Relaxed point defects in NdAsO4 (P21/c)

Each is one defect in a periodic cell, named by the atoms that it adds and removes. Nearby atoms may have rearranged, and its site needn't be the most stable one. Unless it was free, the lattice is the bulk crystal's, which may come from another functional.

As in place of one O atom (As13Nd12O47, charge +2, atomic moments summing to 0.6 μB), loosely relaxed in r2SCAN:
72
Lattice="-6.6911 7.1266 0.0119 -1.789 -7.1266 -6.6937 -4.9021 -7.1266 6.7056" pbc="T T T"
O -8.334 -1.212 -5.98
As -7.339 -2.449 -5.339
O -4.195 -7.116 -4.983
Nd -1.923 -6.206 -4.776
As -5.397 -5.966 -4.673
O -6.292 -1.995 -4.099
O -4.594 -4.631 -4.014
O -6.56 -6.443 -3.521
O -6.451 0.742 -3.435
O -8.869 -0.993 -3.243
O -3.859 -2.48 -2.747
O -2.191 -5.251 -2.564
O -8.845 -5.244 -2.459
O -4.293 -9.533 -2.087
Nd -6.616 -8.29 -2.058
As -3.052 -1.124 -2.129
As -9.899 -1.113 -1.895
Nd -6.55 -1.079 -1.836
O -4.268 0.009 -1.82
O -6.666 3.597 -1.813
O -4.358 -6.981 -1.7
O -6.641 -10.736 -1.57
O -6.666 -3.548 -1.612
Nd -11.042 -4.78 -1.496
Nd -4.344 -4.536 -1.516
As -7.792 2.403 -1.374
Nd -4.434 2.437 -1.45
As -7.818 -4.727 -1.214
O -8.733 -8.71 -0.821
O -2.005 -1.441 -0.841
O -8.763 -1.312 -0.658
O -6.822 1.168 -0.72
O -6.939 -6.021 -0.535
O -2.206 -4.227 -0.194
O -8.97 -11.519 -0.058
O -9.006 -4.129 -0.127
O -4.456 -2.555 -0.101
O -4.438 4.292 0.138
O -6.298 -8.709 0.368
O -4.666 1.472 0.748
As -5.535 -10.342 0.842
As -4.725 -7.84 0.823
O -11.288 -5.697 0.808
O -6.53 -1.107 0.76
O -4.567 -5.13 0.904
As -5.478 -2.371 1.228
Nd -2.165 -2.38 1.339
Nd -9.008 -9.666 1.483
O -6.637 -3.552 1.638
Nd -8.68 -2.375 1.603
O -6.841 -10.915 1.741
O -9.018 -7.2 1.723
O -9.204 0.125 1.735
O -6.706 3.498 1.709
Nd -6.838 1.106 1.898
Nd -6.877 -5.884 2.003
O -11.158 -2.14 2.021
As -10.2 -6.031 2.066
As -3.517 -5.668 2.115
O -4.38 -2.125 2.483
O -9.25 -4.715 2.599
O -9.123 2.619 2.693
O -7.077 -0.946 3.334
O -6.77 -7.814 3.421
O -4.583 -6.14 3.354
O -9.128 -2.452 4.106
O -7.116 -5.02 4.167
As -8.083 -1.231 4.687
Nd -11.424 -1.086 4.819
O -9.197 -0.017 5.06
As -6.04 -4.782 5.447
O -5.123 -6.087 6.034

As in place of one O atom (As13Nd12O47, charge +4, atomic moments summing to 0.8 μB), loosely relaxed in r2SCAN:
72
Lattice="-6.6911 7.1266 0.0119 -1.789 -7.1266 -6.6937 -4.9021 -7.1266 6.7056" pbc="T T T"
O -8.354 -1.155 -6.007
As -7.426 -2.432 -5.362
O -4.182 -7.164 -4.934
Nd -2.011 -6.067 -4.837
As -5.353 -5.978 -4.662
O -4.46 -4.665 -4.062
O -6.364 -2.061 -4.109
O -6.536 0.757 -3.531
O -6.467 -6.353 -3.426
O -8.778 -0.929 -3.372
O -4.109 -2.402 -2.676
O -2.217 -5.23 -2.576
O -8.894 -5.17 -2.506
O -4.198 -9.59 -2.295
As -9.737 -1.272 -2.064
As -3.119 -1.127 -2.133
Nd -6.695 -8.273 -2.029
Nd -6.464 -1.078 -1.901
O -4.271 0.069 -1.814
O -6.693 3.551 -1.727
Nd -4.386 -4.516 -1.607
O -6.671 -3.535 -1.636
O -6.583 -10.66 -1.47
O -4.261 -7.135 -1.534
Nd -11.065 -4.745 -1.442
Nd -4.395 2.464 -1.431
As -7.836 -4.705 -1.258
As -7.822 2.345 -1.338
O -2.061 -1.475 -0.871
O -8.734 -8.694 -0.77
O -8.681 -1.41 -0.767
O -6.847 1.098 -0.717
O -6.95 -6.008 -0.602
O -2.281 -4.347 -0.169
O -9 -4.153 -0.114
O -8.926 -11.519 -0.035
O -4.401 -2.808 0.052
O -4.501 4.298 0.132
As -4.279 -7.625 0.261
O -5.985 -8.277 0.437
O -4.55 -5.878 0.746
O -6.521 -1.181 0.74
O -4.626 1.444 0.763
O -11.377 -5.159 0.919
As -5.502 -10.01 1.187
As -5.489 -2.418 1.279
Nd -2.242 -2.421 1.317
Nd -9.15 -9.616 1.476
O -9.224 -7.091 1.529
O -6.573 -3.665 1.672
Nd -8.658 -2.436 1.657
O -6.793 3.5 1.659
O -6.924 -10.64 1.784
O -9.006 0.107 1.872
Nd -6.74 1.089 1.888
Nd -7.017 -5.993 1.975
As -10.279 -5.873 2.051
As -3.506 -5.88 2.223
O -11.052 -2.346 2.322
O -4.425 -2.003 2.513
O -9.184 -4.726 2.672
O -2.801 -4.458 2.692
O -4.719 -6.407 3.247
O -6.911 -7.933 3.325
O -7.015 -0.92 3.407
O -9.088 -2.421 4.14
O -7.038 -5.011 4.16
As -8.076 -1.186 4.731
Nd -11.445 -1.161 4.84
O -9.202 0.024 5.1
As -5.993 -4.736 5.454
O -5.043 -6.042 5.992

As in place of one O atom (As13Nd12O47, charge +6, atomic moments summing to 0.9 μB), loosely relaxed in r2SCAN:
72
Lattice="-6.6911 7.1266 0.0119 -1.789 -7.1266 -6.6937 -4.9021 -7.1266 6.7056" pbc="T T T"
O -8.466 -1.157 -5.778
As -7.488 -2.463 -5.268
O -4.102 -7.186 -4.862
Nd -1.924 -5.999 -4.802
As -5.327 -6.024 -4.691
O -4.477 -4.669 -4.127
O -6.366 -2.134 -4.069
O -6.462 -6.377 -3.469
O -6.481 0.729 -3.494
O -4.032 -2.458 -2.794
O -8.531 -0.823 -2.846
O -4.256 -9.496 -2.712
O -2.213 -5.097 -2.629
O -8.87 -5.153 -2.502
As -3.034 -1.23 -2.233
Nd -6.656 -8.318 -2.101
As -9.876 -1.297 -2.04
O -4.082 0.056 -2.029
Nd -6.289 -1.07 -1.891
O -6.659 3.536 -1.711
O -6.545 -10.707 -1.642
Nd -4.415 -4.52 -1.646
O -6.686 -3.486 -1.623
Nd -4.343 2.449 -1.46
O -4.244 -7.101 -1.423
Nd -11 -4.686 -1.35
As -7.762 -4.752 -1.287
As -7.831 2.364 -1.344
O -1.923 -1.474 -1.027
O -8.65 -8.626 -0.795
O -6.785 -6.028 -0.71
O -6.945 1.053 -0.711
O -9.678 -1.792 -0.368
O -8.933 -11.447 -0.169
O -2.319 -4.308 -0.203
O -4.474 -2.619 -0.136
O -8.838 -4.329 -0.012
O -4.659 4.419 0.083
As -4.138 -7.537 0.36
O -5.92 -8.276 0.521
O -6.715 -1.231 0.643
O -4.595 1.355 0.703
O -4.57 -5.731 0.818
O -11.323 -5.277 0.895
As -5.553 -2.374 1.151
Nd -2.301 -2.434 1.288
Nd -9.243 -9.653 1.373
O -6.923 -10.59 1.617
O -9.168 -7.139 1.562
O -6.53 -3.671 1.631
O -9.228 0.039 1.629
O -6.841 3.457 1.689
Nd -7.053 -5.919 1.847
Nd -8.667 -2.585 1.78
Nd -6.75 1.074 1.852
As -5.935 -9.323 1.966
As -10.258 -5.926 2.042
As -3.587 -5.857 2.306
O -4.482 -1.949 2.369
O -11.056 -2.209 2.488
O -9.185 -4.753 2.692
O -9.349 2.552 2.757
O -6.849 -8.176 3.002
O -4.73 -6.494 3.328
O -7.028 -0.906 3.324
O -6.99 -5.139 4.106
O -9.015 -2.407 4.215
As -7.994 -1.132 4.712
Nd -11.18 -1.177 5.134
O -9.106 0.094 5.069
As -5.948 -4.76 5.385
O -5.024 -6.024 6.058

As in place of one O atom (As13Nd12O47, charge -2, atomic moments summing to 0.7 μB), loosely relaxed in r2SCAN:
72
Lattice="-6.6911 7.1266 0.0119 -1.789 -7.1266 -6.6937 -4.9021 -7.1266 6.7056" pbc="T T T"
O -8.246 -1.154 -5.97
As -7.334 -2.438 -5.321
O -4.141 -7.113 -4.959
Nd -1.866 -6.13 -4.799
As -5.356 -5.964 -4.665
O -4.537 -4.607 -4.056
O -6.264 -2.064 -4.067
O -6.457 -6.474 -3.482
O -6.462 0.719 -3.409
O -8.657 -0.84 -3.237
O -3.839 -2.253 -2.834
O -4.1 -9.547 -2.667
O -8.897 -5.099 -2.593
O -2.144 -5.032 -2.64
As -3.026 -0.975 -2.054
Nd -6.607 -8.363 -1.962
As -9.736 -1.226 -1.961
O -4.238 0.161 -1.762
O -6.653 -3.688 -1.663
Nd -6.46 -1.136 -1.725
O -6.607 -10.722 -1.638
Nd -4.314 -4.177 -1.565
O -6.573 3.534 -1.631
Nd -11.051 -4.682 -1.512
Nd -4.329 2.531 -1.462
As -7.84 -4.843 -1.302
As -7.811 2.412 -1.331
O -8.591 -1.914 -0.901
O -8.775 -8.822 -0.811
O -1.985 -1.412 -0.798
As -4.293 -6.945 -0.706
O -7.116 -6.236 -0.686
O -7.055 1.05 -0.648
O -4.612 -2.235 -0.274
O -2.249 -4.121 -0.223
O -8.879 -11.56 -0.057
O -8.967 -4.441 -0.093
O -11.187 -2.945 0.134
O -4.399 4.292 0.176
O -6.682 -8.413 0.781
O -11.318 -5.682 0.818
O -5.086 -4.41 0.775
O -6.643 -1.292 0.79
O -4.633 1.467 0.753
As -5.604 -2.693 1.171
As -5.63 -9.637 1.303
Nd -8.953 -9.599 1.44
Nd -8.989 -2.466 1.436
Nd -2.295 -2.471 1.483
O -6.756 -10.858 1.647
O -9.052 -7.15 1.73
O -6.712 3.501 1.671
As -3.459 -6.004 1.785
Nd -6.81 -5.878 1.861
O -6.992 -3.484 1.927
Nd -6.845 0.98 1.91
O -8.951 -0.161 2.006
As -10.24 -5.996 2.083
O -4.5 -2.214 2.404
O -9.172 2.388 2.533
O -11.269 -2.114 2.57
O -9.351 -4.681 2.679
O -4.645 -6.298 3.033
O -6.752 -7.647 3.522
O -6.852 -0.752 3.558
O -7.082 -5.019 4.148
O -9.053 -2.397 4.089
As -8.044 -1.169 4.679
Nd -11.386 -1.066 4.721
O -9.162 0.024 5.106
As -5.984 -4.772 5.396
O -5.024 -6.069 5.914

As in place of one Nd atom (As13Nd11O48, charge +2), loosely relaxed in r2SCAN:
72
Lattice="-6.6911 7.1266 0.0119 -1.789 -7.1266 -6.6937 -4.9021 -7.1266 6.7056" pbc="T T T"
O -8.351 -0.765 -5.498
As -7.389 -2.28 -5.358
O -3.69 -6.827 -4.695
As -5.161 -5.744 -4.592
O -6.201 -2.104 -4.207
As -8.617 0.375 -4.103
O -4.517 -4.351 -3.954
O -6.822 0.586 -3.711
O -6.222 -6.354 -3.422
O -8.647 -0.942 -2.987
O -2.247 -5.45 -2.881
O -3.987 -9.713 -2.632
O -8.862 -5.104 -2.564
O -4.12 -2.359 -2.464
O -6.779 3.533 -2.041
As -3.122 -1.08 -1.944
Nd -6.565 -8.209 -1.822
Nd -6.391 -1.202 -1.776
As -9.894 -1.382 -1.748
O -4.307 0.112 -1.672
O -6.72 -10.618 -1.642
O -4.259 -7.227 -1.583
O -6.705 -3.532 -1.607
As -7.818 2.316 -1.584
Nd -11.237 -4.726 -1.504
Nd -4.569 -4.707 -1.457
Nd -4.403 2.559 -1.481
As -7.858 -4.743 -1.261
O -6.859 1.113 -0.869
O -8.804 -8.516 -0.708
O -6.821 -5.984 -0.718
O -8.665 -1.663 -0.655
O -2.057 -1.383 -0.656
O -2.346 -4.337 -0.536
O -4.983 4.714 -0.219
O -8.999 -11.316 -0.114
O -8.943 -4.431 -0.008
O -11.137 -2.751 0.068
O -4.466 -2.916 0.187
O -11.337 -5.702 0.582
O -6.547 -8.237 0.745
O -4.604 -5.729 0.728
O -6.365 -1.058 0.725
O -4.445 1.528 0.805
As -5.544 -9.506 1.319
Nd -2.365 -2.597 1.408
As -5.559 -2.398 1.39
Nd -8.749 -9.504 1.543
Nd -9.022 -2.566 1.552
O -6.78 3.653 1.571
O -6.734 -3.564 1.734
O -8.985 -0.093 1.668
O -6.656 -10.679 1.759
O -9.142 -7.093 1.859
As -10.395 -5.961 1.903
Nd -6.777 -6.045 1.917
Nd -6.761 1.082 1.92
As -3.491 -6.058 1.951
O -9.195 2.386 2.419
O -11.143 -1.849 2.514
O -4.421 -2.006 2.583
O -9.726 -4.65 2.734
O -4.608 -6.276 3.218
O -6.927 -7.92 3.493
O -6.801 -0.748 3.486
O -8.827 -2.489 4.036
O -7.164 -5.073 4.14
As -7.999 -1.135 4.645
Nd -11.425 -1.051 4.773
O -9.209 0.03 4.803
As -6.077 -4.706 5.406
O -5.105 -6.014 5.82

As in place of one Nd atom (As13Nd11O48, charge +1, atomic moments summing to 0.8 μB), loosely relaxed in r2SCAN:
72
Lattice="-6.6911 7.1266 0.0119 -1.789 -7.1266 -6.6937 -4.9021 -7.1266 6.7056" pbc="T T T"
O -8.411 -0.93 -5.599
As -7.397 -2.345 -5.366
O -3.932 -6.998 -4.72
As -5.242 -5.835 -4.604
As -8.575 0.518 -4.266
O -6.224 -2.127 -4.197
O -4.529 -4.46 -3.97
O -6.695 0.588 -3.65
O -6.384 -6.354 -3.455
O -8.645 -0.837 -3.086
O -2.241 -5.399 -2.706
O -3.983 -9.646 -2.633
O -8.869 -5.082 -2.563
O -4.093 -2.384 -2.513
As -3.119 -1.092 -1.978
O -6.753 3.552 -1.96
As -9.862 -1.252 -1.87
Nd -6.587 -8.2 -1.84
Nd -6.415 -1.16 -1.817
O -4.306 0.095 -1.699
O -6.697 -10.618 -1.64
O -4.298 -7.171 -1.614
O -6.675 -3.52 -1.617
Nd -11.185 -4.695 -1.473
Nd -4.481 -4.666 -1.459
As -7.809 2.338 -1.495
Nd -4.397 2.543 -1.489
As -7.832 -4.724 -1.285
O -6.82 1.136 -0.811
O -8.802 -8.536 -0.714
O -6.83 -5.979 -0.717
O -8.693 -1.576 -0.717
O -2.061 -1.392 -0.691
O -2.287 -4.305 -0.384
O -4.864 4.614 -0.176
O -8.982 -11.333 -0.129
O -8.936 -4.376 -0.052
O -11.143 -2.814 0.136
O -4.448 -2.864 0.167
O -11.295 -5.74 0.612
O -6.532 -8.257 0.738
O -4.607 -5.678 0.74
O -6.416 -1.085 0.72
O -4.506 1.54 0.786
As -5.559 -9.529 1.358
Nd -2.333 -2.524 1.431
As -5.558 -2.402 1.372
Nd -8.793 -9.561 1.532
Nd -9.017 -2.523 1.519
O -6.769 3.571 1.576
O -6.73 -3.577 1.707
O -9.014 -0.049 1.672
O -6.687 -10.684 1.816
O -9.089 -7.123 1.834
Nd -6.781 -6.053 1.912
As -10.341 -5.988 1.937
Nd -6.769 1.08 1.904
As -3.514 -6.012 1.982
O -11.144 -1.88 2.544
O -9.264 2.437 2.513
O -4.448 -2.008 2.587
O -9.618 -4.656 2.697
O -4.648 -6.319 3.211
O -6.902 -7.916 3.487
O -6.832 -0.748 3.486
O -8.843 -2.488 4.026
O -7.135 -5.085 4.136
As -8.014 -1.143 4.65
Nd -11.422 -1.058 4.808
O -9.215 0.029 4.839
As -6.051 -4.711 5.398
O -5.078 -6.009 5.848

F in place of one O atom (As12FNd12O47, charge -1), loosely relaxed in r2SCAN:
72
Lattice="-6.6911 7.1266 0.0119 -1.789 -7.1266 -6.6937 -4.9021 -7.1266 6.7056" pbc="T T T"
O -8.281 -1.089 -5.931
As -7.384 -2.426 -5.398
O -4.22 -7.192 -5.019
Nd -1.968 -6.015 -4.793
As -5.357 -5.986 -4.674
O -6.323 -2.175 -4.112
O -4.392 -4.732 -4.048
O -6.468 0.718 -3.689
O -6.485 -6.4 -3.472
O -8.687 -0.749 -3.213
O -4.042 -9.545 -2.615
O -2.188 -5.083 -2.56
O -8.816 -5.039 -2.63
O -4.04 -2.451 -2.603
As -3.081 -1.176 -2.005
As -9.794 -1.134 -1.987
Nd -6.492 -1.032 -1.982
Nd -6.54 -8.212 -1.84
O -4.286 -7.086 -1.682
O -6.636 3.584 -1.661
O -6.638 -10.73 -1.589
O -6.59 -3.513 -1.638
O -4.223 0.005 -1.575
Nd -4.391 2.462 -1.55
Nd -11.034 -4.571 -1.512
Nd -4.368 -4.649 -1.43
As -7.776 -4.688 -1.346
As -7.787 2.395 -1.313
O -2.048 -1.678 -0.76
O -6.817 1.103 -0.784
O -8.754 -8.584 -0.705
O -6.894 -5.995 -0.716
O -8.704 -1.481 -0.748
O -8.953 -4.25 -0.204
O -8.981 -11.416 -0.13
O -2.21 -4.417 -0.083
O -11.13 -2.739 0.137
O -4.488 4.356 0.06
O -4.412 -2.842 0.171
F -12.007 -5.144 0.497
O -6.434 -8.18 0.718
O -6.429 -1.083 0.728
O -4.619 -5.63 0.794
O -4.638 1.575 0.788
As -5.578 -9.503 1.345
As -5.571 -2.413 1.336
Nd -9.026 -9.631 1.518
Nd -9.023 -2.555 1.505
Nd -2.312 -2.497 1.468
O -6.756 -3.588 1.615
O -6.775 3.519 1.589
O -9.072 -0.05 1.743
O -6.801 -10.596 1.78
As -10.108 -6.164 1.768
Nd -6.827 1.069 1.87
Nd -6.853 -6.062 1.965
As -3.55 -5.987 2.046
O -8.87 -7.381 2.183
O -9.254 -4.795 2.572
O -11.177 -2.051 2.608
O -4.522 -2.1 2.626
O -9.313 2.447 2.638
O -4.655 -6.344 3.283
O -6.883 -0.742 3.52
O -6.761 -7.864 3.606
O -7.107 -4.976 4.081
O -8.951 -2.411 4.092
As -8.028 -1.123 4.716
Nd -11.421 -1.102 4.874
O -9.175 0.08 5.062
As -6.062 -4.761 5.39
O -5.424 -6.209 5.959

F in place of one O atom (As24FNd24O95, charge +1), relaxed in r2SCAN:
144
Lattice="-8.4801 7.1266 -6.6818 -8.4801 -7.1266 -6.6818 -3.1131 0 13.3993" pbc="T T T"
O -15.073 0.736 -10.241
O -12.538 -2.455 -9.309
As -11.631 -1.144 -8.725
Nd -15.064 -1.111 -8.533
O -12.821 0.052 -8.477
Nd -12.851 2.513 -8.085
O -10.571 -1.48 -7.454
O -15.346 1.112 -7.426
O -10.704 -4.333 -6.777
O -10.726 2.809 -6.796
O -12.926 -2.798 -6.554
O -14.986 -1.112 -5.952
O -8.298 -1.139 -5.978
O -13.108 1.501 -5.906
O -8.259 6.07 -5.946
As -7.366 -2.424 -5.367
As -14.06 -2.406 -5.349
As -7.369 4.747 -5.349
Nd -10.787 -2.471 -5.213
Nd -10.804 4.634 -5.197
O -8.513 -3.627 -5.034
O -17.563 -0.021 -4.964
O -10.872 -0.032 -4.977
O -8.54 3.564 -5.031
Nd -8.793 -6.043 -4.785
Nd -15.308 1.081 -4.793
Nd -8.621 1.088 -4.801
As -12.04 1.148 -4.642
O -11.097 -4.709 -4.059
O -12.984 -2.05 -4.096
O -6.288 -2.04 -4.124
O -11.117 2.446 -4.05
O -6.286 5.091 -4.095
O -6.487 0.762 -3.458
O -13.178 0.76 -3.445
O -8.689 -0.767 -3.227
O -15.385 -0.749 -3.187
O -8.718 6.362 -3.208
O -8.884 -5.081 -2.563
O -10.744 -2.458 -2.617
O -4.046 -2.447 -2.613
O -15.56 2.065 -2.567
O -8.879 2.052 -2.568
O -10.768 4.672 -2.598
As -9.822 -1.159 -2.021
As -3.12 -1.151 -2.013
As -16.513 -1.137 -1.976
As -9.844 5.963 -1.996
Nd -13.243 -1.088 -1.857
Nd -6.547 -1.08 -1.875
O -10.988 0.025 -1.687
O -4.29 0.033 -1.689
O -13.334 -3.539 -1.625
O -6.638 -3.534 -1.649
O -17.657 0.067 -1.614
O -13.343 3.594 -1.603
O -6.642 3.592 -1.632
Nd -11.081 2.481 -1.452
Nd -4.378 2.481 -1.46
Nd -11.083 -4.643 -1.438
As -7.806 -4.717 -1.313
As -14.504 2.401 -1.289
As -7.809 2.403 -1.308
O -8.747 -1.516 -0.766
O -2.045 -1.499 -0.753
O -15.439 -1.522 -0.729
O -13.576 1.108 -0.693
O -6.882 1.111 -0.713
O -8.763 5.611 -0.747
O -8.935 -4.333 -0.104
O -15.657 2.779 -0.095
O -8.939 2.801 -0.103
O -11.138 -2.8 0.137
O -4.45 -2.783 0.148
O -11.146 4.325 0.147
O -13.199 -1.118 0.743
O -6.519 -1.107 0.739
O -11.333 -5.616 0.789
F -17.918 1.497 0.789
O -11.318 1.519 0.784
O -4.655 1.53 0.776
As -12.269 -2.408 1.344
As -5.592 -2.393 1.347
As -12.28 4.717 1.349
Nd -15.686 -2.53 1.492
Nd -8.996 -2.466 1.459
Nd -9.006 4.653 1.492
O -13.429 -3.6 1.676
O -6.75 -3.593 1.653
O -15.786 -0.037 1.676
O -9.087 -0.021 1.712
O -2.45 -0.046 1.708
O -13.446 3.525 1.673
O -6.75 3.542 1.666
Nd -13.462 1.08 1.889
Nd -6.856 1.097 1.891
As -10.252 -5.965 2.036
As -10.243 1.17 2.041
As -3.604 1.158 2.039
As -16.885 1.096 2.187
O -9.328 -4.661 2.627
O -11.197 -2.033 2.593
O -4.521 -2.045 2.605
O -9.323 2.461 2.647
O -11.209 5.087 2.602
O -16.078 2.464 2.684
O -11.387 0.778 3.238
O -4.725 0.777 3.247
O -11.365 -6.345 3.264
O -13.609 -0.751 3.473
O -6.904 -0.75 3.48
O -8.968 -2.428 4.069
O -13.79 2.052 4.141
O -7.102 2.055 4.133
O -8.989 4.718 4.104
O -13.761 -5.092 4.163
As -8.043 -1.135 4.675
Nd -11.476 -1.062 4.828
Nd -4.772 -1.084 4.834
Nd -11.438 6.053 4.839
O -11.548 -3.502 5.05
O -9.214 0.04 5.013
O -2.523 0.031 5.004
Nd -9.286 -4.596 5.128
O -11.546 3.605 5.067
Nd -9.293 2.498 5.255
As -12.687 -4.705 5.407
As -12.71 2.418 5.392
As -6.019 2.4 5.383
O -6.983 -1.515 5.935
O -11.713 -5.962 6.027
O -11.784 1.125 5.993
O -5.094 1.109 5.988
O -7.152 2.79 6.591
O -9.348 -2.884 6.849
O -9.353 4.336 6.848
O -4.742 -1.125 7.434
O -9.539 1.518 7.486
Nd -7.204 -2.459 8.158
O -7.299 -0.034 8.405
Nd -5.046 1.079 8.597
As -8.467 1.149 8.738
O -7.528 2.434 9.341
O -5.098 -0.757 10.185

F in place of one O atom (As24FNd24O95, atomic moments summing to 0.8 μB), loosely relaxed in r2SCAN:
144
Lattice="-8.4801 7.1266 -6.6818 -8.4801 -7.1266 -6.6818 -3.1131 0 13.3993" pbc="T T T"
O -14.984 0.719 -10.343
O -12.507 -2.451 -9.307
As -11.587 -1.155 -8.704
Nd -15.018 -1.069 -8.6
O -12.762 0.024 -8.367
Nd -12.857 2.477 -8.155
O -15.316 1.118 -7.463
O -10.54 -1.521 -7.428
O -10.76 -4.311 -6.816
O -10.73 2.776 -6.787
O -12.947 -2.79 -6.555
O -8.302 -1.082 -5.96
O -8.261 6.039 -5.96
O -15.003 -1.097 -5.947
O -13.123 1.522 -5.902
As -14.075 -2.391 -5.351
As -7.388 -2.389 -5.371
As -7.369 4.719 -5.371
Nd -10.811 -2.469 -5.217
Nd -10.795 4.635 -5.217
O -8.548 3.541 -5.06
O -8.582 -3.535 -5.005
O -17.569 -0.017 -4.968
O -10.887 -0.024 -4.973
Nd -8.698 -6.021 -4.81
Nd -15.312 1.089 -4.799
Nd -8.634 1.09 -4.803
As -12.052 1.161 -4.646
O -11.105 -4.691 -4.063
O -6.305 -2.051 -4.117
O -13.007 -2.036 -4.09
O -6.295 5.024 -4.102
O -11.125 2.454 -4.044
O -6.495 0.756 -3.465
O -13.184 0.769 -3.441
O -15.394 -0.729 -3.168
O -8.697 -0.749 -3.213
O -8.692 6.37 -3.224
O -8.872 -5.075 -2.577
O -4.063 -2.451 -2.637
O -10.76 -2.443 -2.606
O -15.556 2.071 -2.581
O -8.878 2.067 -2.569
O -10.75 4.68 -2.608
As -3.129 -1.166 -2.026
As -16.524 -1.115 -1.957
As -9.83 -1.15 -2.013
As -9.817 5.972 -2.014
Nd -13.25 -1.075 -1.851
Nd -6.55 -1.077 -1.88
O -6.633 -3.518 -1.657
O -10.995 0.036 -1.678
O -4.29 0.023 -1.691
O -13.326 -3.531 -1.624
O -17.671 0.085 -1.588
O -13.337 3.59 -1.606
O -6.644 3.613 -1.636
Nd -11.068 -4.644 -1.455
Nd -4.401 2.489 -1.467
Nd -11.073 2.487 -1.447
As -7.79 -4.712 -1.333
As -14.508 2.404 -1.298
As -7.806 2.421 -1.312
O -2.061 -1.565 -0.78
O -8.751 -1.511 -0.763
O -8.737 5.621 -0.764
O -15.452 -1.481 -0.701
O -13.595 1.113 -0.678
O -6.875 1.128 -0.72
O -8.913 -4.341 -0.114
O -15.682 2.793 -0.124
O -8.938 2.811 -0.107
O -11.11 -2.822 0.144
O -4.449 -2.8 0.123
O -11.138 4.336 0.133
O -13.144 -1.111 0.738
O -6.511 -1.11 0.73
O -11.331 -5.618 0.778
O -11.304 1.524 0.791
O -4.645 1.521 0.773
As -12.246 -2.417 1.342
As -5.582 -2.404 1.325
As -12.278 4.718 1.337
Nd -15.684 -2.538 1.514
Nd -8.985 -2.468 1.462
Nd -9 4.662 1.479
O -6.749 -3.59 1.647
O -13.441 3.525 1.65
O -13.419 -3.601 1.655
O -9.066 -0.016 1.708
O -2.425 -0.047 1.694
O -6.759 3.55 1.662
Nd -13.464 1.065 1.946
Nd -6.831 1.098 1.885
As -10.258 -5.959 2.034
O -15.592 -0.18 2.015
As -16.817 1.045 1.955
As -10.227 1.17 2.043
As -3.573 1.155 2.025
O -9.329 -4.658 2.618
O -11.175 -2.065 2.602
O -4.512 -2.056 2.586
O -15.998 2.397 2.649
O -9.307 2.467 2.642
O -11.205 5.078 2.592
O -4.7 0.77 3.234
O -11.376 -6.345 3.253
O -11.348 0.767 3.255
O -6.878 -0.744 3.48
O -13.498 -0.76 3.557
O -13.82 -5.039 4.104
O -8.948 -2.413 4.059
O -13.765 2.057 4.144
O -7.081 2.063 4.115
O -8.983 4.734 4.106
As -8.013 -1.132 4.681
Nd -4.749 -1.087 4.821
Nd -11.447 6.042 4.834
Nd -11.428 -1.093 4.859
O -2.501 0.034 4.995
O -9.174 0.053 5.016
O -11.555 -3.575 5.072
O -11.534 3.59 5.084
Nd -9.289 -4.565 5.15
Nd -9.282 2.496 5.246
As -12.752 -4.739 5.378
As -12.703 2.406 5.408
As -6.005 2.399 5.372
O -6.95 -1.526 5.933
O -11.97 -6.115 5.967
O -11.775 1.111 5.996
O -5.079 1.107 5.971
O -7.141 2.781 6.577
O -9.375 -2.742 6.8
O -9.342 4.327 6.831
F -9.951 -5.285 7.313
O -4.719 -1.112 7.422
O -9.542 1.519 7.478
Nd -7.234 -2.507 8.172
O -7.309 -0.049 8.4
Nd -5.057 1.074 8.583
As -8.474 1.138 8.729
O -7.541 2.424 9.333
O -5.107 -0.759 10.176

F in place of one O atom (As12FNd12O47, charge +1), loosely relaxed in HSE06:
72
Lattice="-6.6911 7.1266 0.0119 -1.789 -7.1266 -6.6937 -4.9021 -7.1266 6.7056" pbc="T T T"
O -8.225 -1.064 -5.953
As -7.373 -2.394 -5.337
O -4.198 -7.191 -4.972
Nd -2.073 -6.067 -4.785
As -5.363 -6.005 -4.661
O -4.413 -4.725 -4.08
O -6.302 -2.056 -4.076
O -6.581 0.704 -3.574
O -6.508 -6.384 -3.482
O -8.7 -0.718 -3.178
O -4.037 -9.57 -2.645
O -2.166 -5.057 -2.584
O -8.841 -5.043 -2.585
O -4 -2.469 -2.634
As -3.138 -1.133 -2.058
As -9.855 -1.134 -2.011
Nd -6.608 -8.187 -1.88
Nd -6.622 -1.093 -1.848
O -4.343 0.05 -1.841
O -4.335 -7.089 -1.71
O -6.617 -10.642 -1.646
Nd -11.024 -4.574 -1.564
O -6.624 -3.53 -1.598
O -6.614 3.604 -1.623
Nd -4.348 -4.619 -1.452
Nd -4.325 2.53 -1.401
As -7.797 -4.711 -1.301
As -7.787 2.425 -1.319
O -8.797 -1.507 -0.752
O -2.093 -1.441 -0.769
O -8.776 -8.65 -0.739
O -6.916 -6.024 -0.698
O -6.896 1.108 -0.738
O -2.243 -4.286 -0.153
O -8.905 -11.459 -0.11
O -8.965 -4.306 -0.141
O -4.459 -2.827 0.149
O -11.129 -2.924 0.183
O -4.428 4.293 0.192
O -6.465 -8.267 0.714
O -6.51 -1.123 0.738
F -11.18 -5.658 0.783
O -4.597 -5.627 0.769
O -4.616 1.481 0.761
As -5.581 -9.572 1.328
As -5.605 -2.425 1.334
Nd -2.362 -2.499 1.444
Nd -9.022 -9.674 1.479
Nd -9.024 -2.482 1.453
O -6.737 -10.765 1.643
O -6.772 -3.612 1.644
O -6.767 3.561 1.64
O -9.059 -7.177 1.698
O -9.051 -0.036 1.714
Nd -6.718 -6.073 1.88
Nd -6.809 1.074 1.9
As -3.526 -5.99 2.018
As -10.166 -6.052 2.194
O -11.206 -2.054 2.585
O -4.54 -2.062 2.587
O -9.327 2.449 2.624
O -9.392 -4.67 2.685
O -4.665 -6.387 3.21
O -6.882 -7.862 3.475
O -6.91 -0.713 3.525
O -7.051 -5.083 4.138
O -8.962 -2.425 4.107
As -8.051 -1.129 4.706
Nd -11.466 -1.064 4.822
O -9.203 0.066 5.044
As -5.974 -4.709 5.381
O -5.037 -5.981 6.002
